Relaxed surfaces of HfIrAl5 (P4/mmm)

Miller indices refer to the conventional cell with roughly a = 4.2 Å, c = 6.7 Å. A slab's termination, or an adsorbate's site, needn't be the most stable one. Unless it was free, the lattice is the bulk crystal's, which may come from another functional.

A (112) slab (25 Al, 5 Hf and 5 Ir atoms), relaxed in r2SCAN:
35
Lattice="5.9197 0 0 0 8.9514 0 0 0 24.2948" pbc="T T F"
Al 1.457 2.536 7.419
Al 4.462 2.536 7.419
Al 2.96 5.012 7.609
Al 1.486 7.494 7.706
Al 4.434 7.494 7.706
Ir 2.96 0.587 7.79
Hf 0 4.984 7.865
Al 1.456 0.571 9.643
Al 4.464 0.571 9.643
Al 0 3.051 9.943
Ir 0 7.524 9.921
Hf 2.96 3.049 10.026
Al 1.521 5.558 10.113
Al 4.398 5.558 10.113
Al 1.477 7.597 11.903
Al 4.443 7.597 11.903
Hf 0 1.122 12.147
Al 2.96 1.122 12.147
Ir 2.96 5.598 12.147
Al 1.477 3.598 12.392
Al 4.443 3.598 12.392
Al 1.521 5.637 14.182
Al 4.398 5.637 14.182
Hf 2.96 8.146 14.269
Ir 0 3.671 14.374
Al 0 8.144 14.352
Al 1.456 1.673 14.652
Al 4.464 1.673 14.652
Hf 0 6.211 16.429
Ir 2.96 1.656 16.504
Al 1.486 3.701 16.589
Al 4.434 3.701 16.589
Al 2.96 6.183 16.686
Al 1.457 8.659 16.876
Al 4.462 8.659 16.876

A (100) slab (20 Al, 4 Hf and 4 Ir atoms), relaxed in r2SCAN with the first 14 atoms held:
28
Lattice="4.1858 0 0 0 6.7145 0 0 0 29.6504" pbc="T T F"
Hf 0 0 11.686
Al 2.093 1.992 11.686
Ir 0 3.357 11.686
Al 2.093 4.723 11.686
Al 2.093 0 13.779
Al 0 1.992 13.779
Al 0 4.723 13.779
Hf 0 0 15.872
Al 2.093 1.992 15.872
Ir 0 3.357 15.872
Al 2.093 4.723 15.872
Al 2.093 0 17.965
Al 0 1.992 17.965
Al 0 4.723 17.965
Al 2.093 1.988 7.378
Al 2.093 4.726 7.378
Ir 0 3.357 7.532
Hf 0 0 7.703
Al 2.093 0 9.602
Al 0 2.031 9.575
Al 0 4.684 9.575
Hf 0 0 19.941
Al 2.093 1.977 20.113
Ir 0 3.357 20.087
Al 2.093 4.737 20.113
Al 2.093 0 22.136
Al 0 1.893 22.172
Al 0 4.822 22.172

A (101) slab (40 Al, 8 Hf and 8 Ir atoms), relaxed in r2SCAN:
56
Lattice="4.1858 0 0 0 15.8247 0 0 0 29.2085" pbc="T T F"
Hf 0 0.01 7.787
Al 0 13.014 8.158
Al 0 5.139 8.325
Al 2.093 1.784 8.352
Al 2.093 9.564 8.699
Ir 0 2.814 9.226
Al 2.093 6.761 9.248
Ir 0 10.772 9.269
Al 2.093 14.715 9.274
Al 2.093 4.011 9.924
Al 2.093 11.973 9.914
Al 0 8.423 10.198
Al 0 0.607 10.4
Hf 0 13.63 11.091
Hf 0 5.66 11.173
Al 0 2.901 11.729
Al 0 10.781 11.695
Al 2.093 7.402 12.045
Al 2.093 15.301 12.15
Ir 0 8.536 12.795
Al 2.093 12.486 12.803
Ir 0 0.662 12.857
Al 2.093 4.582 12.856
Al 2.093 9.695 13.507
Al 2.093 1.814 13.569
Al 0 6.29 13.912
Al 0 14.188 13.865
Hf 0 3.5 14.62
Hf 0 11.38 14.589
Al 0 0.691 15.344
Al 0 8.59 15.296
Al 2.093 13.066 15.64
Al 2.093 5.185 15.701
Al 2.093 2.394 16.405
Ir 0 6.344 16.413
Al 2.093 10.297 16.353
Ir 0 14.217 16.352
Al 2.093 15.403 17.058
Al 2.093 7.478 17.164
Al 0 4.099 17.514
Al 0 11.978 17.48
Hf 0 9.219 18.035
Hf 0 1.25 18.118
Al 0 14.272 18.808
Al 0 6.456 19.01
Al 2.093 2.907 19.294
Al 2.093 10.868 19.284
Al 2.093 0.165 19.935
Ir 0 4.108 19.939
Al 2.093 8.119 19.961
Ir 0 12.065 19.983
Al 2.093 5.316 20.51
Al 0 9.74 20.884
Al 2.093 13.095 20.856
Al 0 1.866 21.051
Hf 0 14.87 21.421

A (113) slab (60 Al, 12 Hf and 12 Ir atoms), relaxed in r2SCAN:
84
Lattice="5.9197 0 0 0 22.2648 0 0 0 25.7113" pbc="T T F"
Al 0 20.066 7.547
Hf 2.96 20.083 7.793
Al 1.471 0.193 8.002
Al 4.449 0.193 8.002
Al 1.563 11.421 8.204
Al 4.357 11.421 8.204
Al 1.43 15.285 8.358
Al 4.49 15.285 8.358
Al 1.512 4.024 8.532
Al 4.407 4.024 8.532
Ir 2.96 13.369 8.548
Ir 0 2.101 8.587
Al 0 6.362 9.219
Al 2.96 17.57 9.21
Hf 0 17.588 9.269
Hf 2.96 6.262 9.452
Al 1.509 8.702 9.743
Al 4.41 8.702 9.743
Ir 0 10.747 9.969
Al 1.418 19.94 10.031
Al 4.502 19.94 10.031
Ir 2.96 21.877 10.173
Al 1.505 1.639 10.379
Al 4.415 1.639 10.379
Al 1.436 12.847 10.374
Al 4.483 12.847 10.374
Al 0 15.228 11.034
Hf 2.96 15.197 11.048
Hf 0 4.015 11.249
Al 2.96 4.025 11.159
Al 1.467 17.578 11.743
Al 4.452 17.578 11.743
Al 1.435 6.442 11.783
Al 4.485 6.442 11.783
Ir 2.96 8.417 11.921
Al 1.469 10.393 11.975
Al 4.45 10.393 11.975
Ir 0 19.586 12.024
Al 1.5 21.58 12.177
Al 4.42 21.58 12.177
Hf 0 12.794 12.817
Al 2.96 12.834 12.799
Al 0 1.677 12.912
Hf 2.96 1.716 12.895
Al 1.46 15.195 13.534
Al 4.46 15.195 13.534
Al 1.491 4.117 13.736
Al 4.429 4.117 13.736
Ir 2.96 17.189 13.688
Ir 0 6.093 13.79
Al 1.525 8.068 13.928
Al 4.395 8.068 13.928
Al 1.492 19.197 13.968
Al 4.427 19.197 13.968
Hf 2.96 10.496 14.462
Al 0 10.485 14.552
Al 2.96 21.547 14.677
Hf 0 21.578 14.664
Al 1.524 1.663 15.338
Al 4.396 1.663 15.338
Al 1.455 12.871 15.332
Al 4.465 12.871 15.332
Ir 0 14.899 15.538
Ir 2.96 3.763 15.742
Al 1.542 16.835 15.681
Al 4.378 16.835 15.681
Al 1.45 5.809 15.968
Al 4.469 5.809 15.968
Hf 0 8.249 16.259
Hf 2.96 19.188 16.442
Al 2.96 8.149 16.493
Al 0 19.205 16.501
Ir 2.96 12.409 17.125
Ir 0 1.141 17.163
Al 1.448 10.486 17.179
Al 4.472 10.486 17.179
Al 1.53 21.49 17.353
Al 4.39 21.49 17.353
Al 1.397 3.09 17.507
Al 4.523 3.09 17.507
Al 1.489 14.318 17.709
Al 4.431 14.318 17.709
Hf 0 16.692 17.918
Al 2.96 16.709 18.164
